Relaxed structures: EuSi2 on AlGaSb2(110)

The contact is strained to fit the semiconductor's face, in one or more orientations, and the learned potential PET-MAD chose the terminations. DFT then relaxed each cell, with the semiconductor's middle held.

A periodic cell with two interfaces (Al24Eu39Ga28Sb53Si60), relaxed in r2SCAN:
204
Lattice="8.7165 0 0 0 12.3042 0 -2.1715 5.8202 49.6291" pbc="T T T"
Sb 2.179 1.532 1.09
Sb 6.537 1.532 1.09
Ga 0 6.152 1.09
Ga 4.358 6.152 1.09
Sb 2.179 7.684 1.09
Sb 6.537 7.684 1.09
Ga 0 12.304 1.09
Ga 4.358 12.304 1.09
Al 2.179 3.076 3.269
Al 6.537 3.076 3.269
Sb 0 4.62 3.269
Sb 4.358 4.62 3.269
Al 2.179 9.228 3.269
Al 6.537 9.228 3.269
Sb 0 10.772 3.269
Sb 4.358 10.772 3.269
Sb 2.179 1.532 5.448
Sb 6.537 1.532 5.448
Ga 0 6.152 5.448
Ga 4.358 6.152 5.448
Sb 2.179 7.684 5.448
Sb 6.537 7.684 5.448
Ga 0 12.304 5.448
Ga 4.358 12.304 5.448
Al 2.181 9.235 7.65
Al 6.539 9.235 7.649
Al 2.181 3.066 7.669
Al 6.539 3.066 7.669
Sb 0.002 4.633 7.661
Sb 4.36 4.633 7.661
Sb 0.002 10.786 7.656
Sb 4.36 10.786 7.656
Sb 2.182 1.537 9.891
Sb 6.54 1.537 9.891
Ga 0.003 6.149 9.881
Ga 4.361 6.148 9.881
Sb 2.182 7.698 9.852
Sb 6.54 7.698 9.852
Ga 0.003 12.303 9.866
Ga 4.361 12.303 9.866
Al 2.183 3.126 12.063
Al 6.541 3.126 12.063
Sb 0.004 4.669 12.086
Sb 4.362 4.669 12.086
Al 2.184 9.136 12.101
Al 6.542 9.136 12.101
Sb 0.005 10.839 12.131
Sb 4.363 10.839 12.13
Sb 2.186 7.594 14.365
Sb 6.544 7.594 14.365
Ga 0.006 12.645 14.368
Ga 4.364 12.645 14.368
Sb 2.185 1.982 14.513
Sb 6.543 1.982 14.512
Ga 0.006 5.862 14.526
Ga 4.364 5.862 14.526
Eu 2.186 10.666 14.913
Eu 6.544 10.666 14.913
Eu 0.013 3.868 17.106
Eu 4.371 3.868 17.107
Eu 0.01 7.893 17.064
Eu 4.369 7.893 17.064
Eu 0.013 12.323 17.47
Eu 4.37 12.323 17.469
Si 2.191 5.962 18.331
Si 6.549 5.962 18.331
Si 2.191 10.157 18.252
Si 6.549 10.158 18.251
Si 2.192 14.244 18.459
Si 6.55 14.243 18.459
Si 2.191 8.061 19.548
Si 6.549 8.062 19.547
Si 2.192 3.986 19.675
Si 6.55 3.985 19.674
Si 2.192 12.158 19.673
Si 6.55 12.158 19.672
Eu 0.012 6.024 20.727
Eu 4.371 6.024 20.727
Eu 0.013 10.104 20.72
Eu 4.37 10.104 20.72
Eu 0.013 14.235 20.801
Eu 4.371 14.235 20.801
Si 2.192 8.072 21.899
Si 6.55 8.073 21.899
Si 2.192 3.986 21.99
Si 6.55 3.986 21.989
Si 2.192 12.154 21.984
Si 6.55 12.153 21.984
Si 0.012 8.078 23.031
Si 4.372 8.078 23.031
Si 0.013 3.998 23.073
Si 4.372 3.998 23.073
Si 0.013 12.145 23.065
Si 4.372 12.145 23.065
Eu 2.192 6.04 24.252
Eu 6.551 6.041 24.25
Eu 2.192 10.108 24.255
Eu 6.55 10.109 24.255
Eu 2.192 14.227 24.262
Eu 6.551 14.226 24.261
Si 0.011 8.076 25.348
Si 4.374 8.076 25.348
Si 0.01 3.983 25.38
Si 4.375 3.983 25.38
Si 0.011 12.169 25.371
Si 4.373 12.169 25.371
Si 0.009 6.035 26.586
Si 4.376 6.035 26.585
Si 0.013 10.119 26.577
Si 4.372 10.119 26.577
Si 0.011 14.227 26.576
Si 4.374 14.227 26.576
Eu 2.192 3.987 27.681
Eu 6.551 3.983 27.701
Eu 2.192 8.078 27.684
Eu 6.551 8.077 27.697
Eu 2.192 12.17 27.688
Eu 6.551 12.169 27.689
Si 0.008 6.042 28.894
Si 4.377 6.042 28.894
Si 0.009 10.117 28.885
Si 4.376 10.117 28.885
Si 0.006 14.227 28.881
Si 4.379 14.227 28.881
Si 2.193 14.243 29.941
Si 2.193 6.034 29.968
Si 6.551 6.036 30.013
Si 2.193 10.12 29.971
Si 6.551 10.121 29.991
Si 6.551 14.211 29.978
Eu -0.011 3.984 31.167
Eu 4.396 3.984 31.167
Eu 0.002 8.09 31.201
Eu 4.383 8.09 31.201
Eu 0.01 12.158 31.174
Eu 4.375 12.158 31.174
Si 2.193 14.188 32.23
Si 6.551 6.039 32.341
Si 2.193 6.113 32.272
Si 2.193 10.115 32.287
Si 6.551 10.13 32.319
Si 6.551 14.196 32.293
Si 2.192 4.021 33.37
Si 2.193 12.158 33.517
Si 2.193 8.103 33.574
Si 6.551 8.119 33.602
Si 6.551 12.151 33.609
Si 6.551 16.213 33.642
Eu 0.105 14.198 34.438
Eu 4.28 14.198 34.438
Eu -0.011 6.059 34.666
Eu 4.396 6.059 34.666
Eu 0.103 10.126 34.808
Eu 4.282 10.127 34.808
Sb 2.193 16.25 35.977
Eu 6.548 15.49 36.821
Ga 6.549 6.194 37.256
Ga 2.19 11.368 37.28
Sb 0.01 7.819 37.436
Sb 4.371 7.819 37.436
Ga 2.191 6.222 37.626
Sb 0.101 13.308 37.589
Sb 4.28 13.307 37.589
Ga 6.549 12.186 38.234
Al 0.01 15.056 39.712
Al 4.369 15.055 39.711
Sb 2.189 16.67 39.67
Sb 6.547 16.735 39.686
Al 0.094 8.888 39.866
Al 4.284 8.889 39.866
Sb 2.189 10.496 39.869
Sb 6.548 10.298 39.998
Ga 2.188 5.761 41.973
Ga 6.546 5.818 42.005
Sb 0.026 7.309 42.003
Sb 4.35 7.309 42.003
Ga 2.188 12.013 42.015
Ga 6.546 12.025 42.039
Sb 0.013 13.562 41.961
Sb 4.364 13.562 41.961
Al 0.008 8.896 44.181
Al 4.366 8.896 44.181
Sb 2.187 10.44 44.181
Sb 6.545 10.44 44.181
Al 0.008 15.048 44.181
Al 4.366 15.048 44.181
Sb 2.187 16.593 44.181
Sb 6.545 16.593 44.181
Ga 2.187 5.82 46.36
Ga 6.545 5.82 46.36
Sb 0.008 7.352 46.36
Sb 4.366 7.352 46.36
Ga 2.187 11.972 46.36
Ga 6.545 11.972 46.36
Sb 0.008 13.504 46.36
Sb 4.366 13.504 46.36
Al 0.008 8.896 48.54
Al 4.366 8.896 48.54
Sb 2.187 10.44 48.54
Sb 6.545 10.44 48.54
Al 0.008 15.048 48.54
Al 4.366 15.048 48.54
Sb 2.187 16.593 48.54
Sb 6.545 16.593 48.54

A periodic cell with two interfaces (Al24Eu39Ga28Sb53Si60), relaxed in r2SCAN:
204
Lattice="0 6.1521 0 -17.4329 0 0 0.358 -2.2187 49.5796" pbc="T T T"
Ga -13.075 0 1.09
Ga -8.717 0 1.09
Ga -4.358 0 1.09
Ga 0 0 1.09
Sb -15.254 1.532 1.09
Sb -10.896 1.532 1.09
Sb -6.537 1.532 1.09
Sb -2.179 1.532 1.09
Al -15.254 3.076 3.269
Al -10.896 3.076 3.269
Al -6.537 3.076 3.269
Al -2.179 3.076 3.269
Sb -13.075 4.62 3.269
Sb -8.717 4.62 3.269
Sb -4.358 4.62 3.269
Sb 0 4.62 3.269
Ga -13.075 0 5.448
Ga -8.716 0 5.448
Ga -4.358 0 5.448
Ga 0 0 5.448
Sb -15.254 1.532 5.448
Sb -10.896 1.532 5.448
Sb -6.537 1.532 5.448
Sb -2.179 1.532 5.448
Sb -13.071 4.61 7.645
Sb -4.371 4.607 7.647
Sb -0.007 4.599 7.609
Al -6.542 3.037 7.677
Al -15.25 3.056 7.663
Al -10.879 3.07 7.651
Al -2.2 3.056 7.661
Sb -8.706 4.626 7.662
Ga -0.03 0.011 9.74
Ga -13.054 0.015 9.804
Ga -8.705 -0.053 9.901
Ga -4.359 -0.077 9.877
Sb -15.254 1.52 9.88
Sb -10.883 1.527 9.858
Sb -6.52 1.491 9.899
Sb -2.213 1.52 9.881
Al -15.338 3.191 11.99
Sb -0.031 4.761 11.96
Al -10.859 2.998 12.09
Al -6.579 2.999 12.122
Al -2.069 2.985 12.135
Sb -4.33 4.537 12.129
Sb -8.718 4.59 12.113
Sb -13.103 4.716 12.061
Ga -4.438 0.425 13.869
Ga -13.186 0.452 14.228
Sb -10.611 1.394 14.374
Sb -6.747 1.57 14.437
Sb -2.135 1.525 14.522
Sb -15.076 2.311 14.572
Ga -8.634 -0.575 14.673
Eu -0.316 4.213 14.955
Eu -12.206 3.93 15.111
Ga -15.072 -0.149 15.926
Eu -9.032 3.484 17.24
Eu -3.462 3.433 17.295
Eu -6.298 0.415 17.402
Eu -11.982 0.587 17.397
Eu -0.436 0.694 17.366
Eu -14.992 3.496 17.561
Si -11.995 3.607 18.388
Si -0.504 3.656 18.413
Si -3.388 0.441 18.489
Si -14.938 0.515 18.475
Si -9.117 0.476 18.506
Si -6.247 3.545 18.537
Si -13.445 2.039 19.693
Si -7.693 2.007 19.737
Si -1.939 2.052 19.672
Si -16.459 5.147 19.673
Si -10.546 5.083 19.674
Si -4.792 5.068 19.728
Eu -16.428 2.052 20.821
Eu -13.492 5.105 20.823
Eu -10.584 2.03 20.85
Eu -4.801 2.008 20.888
Eu -7.69 5.091 20.886
Eu -1.902 5.118 20.855
Si -13.506 2.011 22.01
Si -1.902 2.036 22.008
Si -16.419 5.12 21.994
Si -10.592 5.089 22.012
Si -7.689 2.022 22.062
Si -4.794 5.091 22.057
Si -12.046 0.472 23.138
Si -0.433 0.509 23.139
Si -14.96 3.567 23.124
Si -6.242 0.481 23.191
Si -9.151 3.554 23.17
Si -3.336 3.569 23.176
Eu -14.962 0.481 24.29
Eu -9.147 0.481 24.322
Eu -3.336 0.492 24.329
Eu -12.056 3.552 24.297
Eu -6.242 3.563 24.344
Eu -0.434 3.569 24.298
Si -12.055 0.472 25.442
Si -0.432 0.477 25.447
Si -14.963 3.546 25.428
Si -6.238 0.495 25.494
Si -9.15 3.57 25.474
Si -3.333 3.564 25.481
Si -13.516 -1.067 26.562
Si -1.887 -1.052 26.616
Si -7.692 -1.041 26.619
Si -16.423 2.014 26.58
Si -10.603 2.019 26.578
Si -4.785 2.034 26.629
Eu -16.421 -1.083 27.73
Eu -10.602 -1.049 27.743
Eu -13.517 2.001 27.713
Eu -4.784 -1.041 27.775
Eu -7.692 2.046 27.763
Eu -1.883 2.011 27.753
Si -13.52 -1.082 28.862
Si -1.882 -1.078 28.927
Si -7.683 -1.014 28.919
Si -16.425 1.982 28.887
Si -10.609 2.026 28.876
Si -4.775 2.039 28.935
Si -14.964 0.448 29.993
Si -9.151 0.524 30.039
Si -12.071 3.538 29.99
Si -0.423 3.521 30.049
Si -6.241 3.582 30.046
Si -3.322 0.486 30.055
Eu -12.065 0.458 31.144
Eu -9.171 3.61 31.15
Eu -0.417 0.432 31.22
Eu -6.246 0.535 31.228
Eu -14.948 3.507 31.166
Eu -3.32 3.554 31.244
Si -14.956 0.411 32.314
Si -12.051 3.518 32.308
Si -9.234 0.511 32.365
Si -3.314 0.491 32.384
Si -0.362 3.462 32.383
Si -6.23 3.67 32.37
Si -7.785 2.163 33.432
Si -10.632 -1.089 33.495
Si -13.495 1.959 33.475
Si -16.368 -1.145 33.564
Si -4.791 -1 33.585
Si -1.829 1.966 33.669
Eu -1.87 -1.151 34.636
Eu -13.446 -1.088 34.663
Eu -7.792 -0.9 34.741
Eu -4.838 1.963 34.742
Eu -16.21 1.857 34.847
Eu -10.811 2.024 34.94
Sb -7.783 2.188 35.983
Eu -1.785 2.228 37.124
Ga -16.892 4.055 37.194
Sb -10.641 -0.477 37.336
Ga -12.719 3.782 37.339
Ga -4.231 3.828 37.321
Sb -14.858 -0.414 37.407
Sb -6.094 -0.472 37.528
Sb -1.89 -0.756 37.75
Ga -8.397 4.276 37.813
Al -14.879 0.875 39.729
Al -10.574 0.872 39.671
Sb -17.053 2.452 39.667
Sb -12.725 2.471 39.705
Al -6.163 0.923 39.781
Sb -3.967 2.431 39.757
Sb -8.381 2.462 39.786
Al -1.786 0.812 39.954
Sb -14.886 -0.672 41.927
Sb -6.19 -0.667 41.941
Sb -10.547 -0.64 41.914
Ga -17.031 3.898 41.913
Ga -12.706 3.94 41.927
Ga -4.016 3.932 41.942
Sb -1.799 -0.76 42.042
Ga -8.382 3.974 41.973
Al -14.896 0.857 44.132
Al -10.538 0.857 44.132
Al -6.179 0.857 44.132
Al -1.821 0.857 44.132
Sb -17.075 2.402 44.132
Sb -12.717 2.402 44.132
Sb -8.358 2.402 44.132
Sb -4 2.402 44.132
Sb -14.896 -0.687 46.311
Sb -10.538 -0.687 46.311
Sb -6.179 -0.687 46.311
Sb -1.821 -0.687 46.311
Ga -17.075 3.933 46.311
Ga -12.717 3.933 46.311
Ga -8.358 3.933 46.311
Ga -4 3.933 46.311
Al -14.896 0.857 48.49
Al -10.538 0.857 48.49
Al -6.179 0.857 48.49
Al -1.821 0.857 48.49
Sb -17.075 2.402 48.49
Sb -12.717 2.402 48.49
Sb -8.358 2.402 48.49
Sb -4 2.402 48.49

A periodic cell with two interfaces (Al18Eu19Ga19Sb36Si27), relaxed in r2SCAN:
119
Lattice="0 6.1521 0 -13.0747 0 0 -0.1082 0.6386 39.6195" pbc="T T T"
Sb -10.896 1.532 1.09
Sb -6.537 1.532 1.09
Sb -2.179 1.532 1.09
Ga -13.075 6.152 1.09
Ga -8.716 6.152 1.09
Ga -4.358 6.152 1.09
Al -10.896 3.076 3.269
Al -6.537 3.076 3.269
Al -2.179 3.076 3.269
Sb -13.075 4.62 3.269
Sb -8.716 4.62 3.269
Sb -4.358 4.62 3.269
Sb -10.896 1.532 5.448
Sb -6.537 1.532 5.448
Sb -2.179 1.532 5.448
Ga -13.075 6.152 5.448
Ga -8.716 6.152 5.448
Ga -4.358 6.152 5.448
Al -10.869 3.112 7.58
Sb -8.693 4.635 7.618
Sb -4.342 4.556 7.592
Al -6.574 3.003 7.719
Al -2.123 3.062 7.705
Sb -13.044 4.682 7.691
Ga -4.393 6.187 9.66
Sb -10.762 1.673 9.817
Ga -13.004 6.276 9.877
Sb -6.615 1.425 9.976
Sb -2.165 1.614 10.025
Ga -8.868 5.897 9.992
Al -10.043 3.865 11.348
Sb -4.481 4.724 11.847
Al -2.177 3.437 12.158
Sb -12.689 4.792 12.18
Al -5.976 2.387 12.546
Eu -12.396 1.721 13.018
Eu -7.284 5.476 13.183
Sb -8.719 2.399 13.253
Eu -3.734 0.564 14.545
Si -2.587 3.62 14.611
Si -4.937 3.556 14.717
Eu -10.513 4.431 14.816
Si -1.486 2.074 16.075
Si -12.267 2.163 16.096
Si -5.877 5.218 16.127
Eu -7.127 2.208 16.184
Eu -0.479 5.23 16.191
Si -8.136 5.373 16.307
Si -4.866 0.648 17.653
Si -2.6 0.646 17.659
Eu -3.703 3.692 17.7
Si -11.39 3.776 17.716
Si -9.134 3.789 17.805
Eu -10.25 0.725 17.866
Eu -0.453 2.205 19.213
Si -1.585 5.279 19.227
Si -5.832 2.195 19.274
Si -8.084 2.254 19.329
Si -12.404 5.293 19.257
Eu -6.967 5.309 19.293
Si -11.377 0.705 20.805
Eu -3.701 0.658 20.79
Si -2.59 3.699 20.776
Eu -10.248 3.801 20.818
Si -4.843 3.762 20.822
Si -9.119 0.716 20.864
Eu -0.461 5.314 22.212
Si -12.395 2.233 22.318
Eu -6.984 2.227 22.394
Si -1.582 2.201 22.376
Si -5.835 5.25 22.418
Si -8.092 5.337 22.381
Si -11.425 3.9 23.717
Si -4.788 0.718 23.79
Si -2.52 0.536 23.851
Eu -3.719 3.696 23.896
Si -9.136 3.85 23.92
Eu -10.16 0.801 23.97
Si -12.788 5.353 25.159
Eu -0.356 2.31 25.35
Sb -6.606 0.553 25.866
Ga -10.534 4.572 26.116
Eu -7.588 3.6 26.61
Eu -2.419 5.836 26.896
Sb -3.022 2.757 27.259
Ga -12.245 6.179 27.401
Ga -9.078 6.315 27.412
Sb -10.731 2.305 27.599
Ga -5.386 1.661 28.093
Al -2.45 3.835 29.661
Sb -4.58 5.574 29.708
Al -6.385 3.546 29.756
Sb -8.71 5.095 29.816
Sb -0.096 5.224 29.778
Al -10.966 3.664 29.908
Sb -2.313 2.261 31.897
Ga -8.75 0.594 31.961
Ga -0.153 0.649 31.96
Ga -4.458 0.668 32.033
Sb -10.984 2.082 32.021
Sb -6.619 2.185 32.029
Al -11.004 3.715 34.172
Al -6.646 3.715 34.172
Al -2.287 3.715 34.172
Sb -8.825 5.259 34.172
Sb -4.466 5.259 34.172
Sb -0.108 5.259 34.172
Ga -8.825 0.639 36.351
Ga -4.466 0.639 36.351
Ga -0.108 0.639 36.351
Sb -11.004 2.17 36.351
Sb -6.646 2.17 36.351
Sb -2.287 2.17 36.351
Al -11.004 3.715 38.53
Al -6.646 3.715 38.53
Al -2.287 3.715 38.53
Sb -8.825 5.259 38.53
Sb -4.466 5.259 38.53
Sb -0.108 5.259 38.53
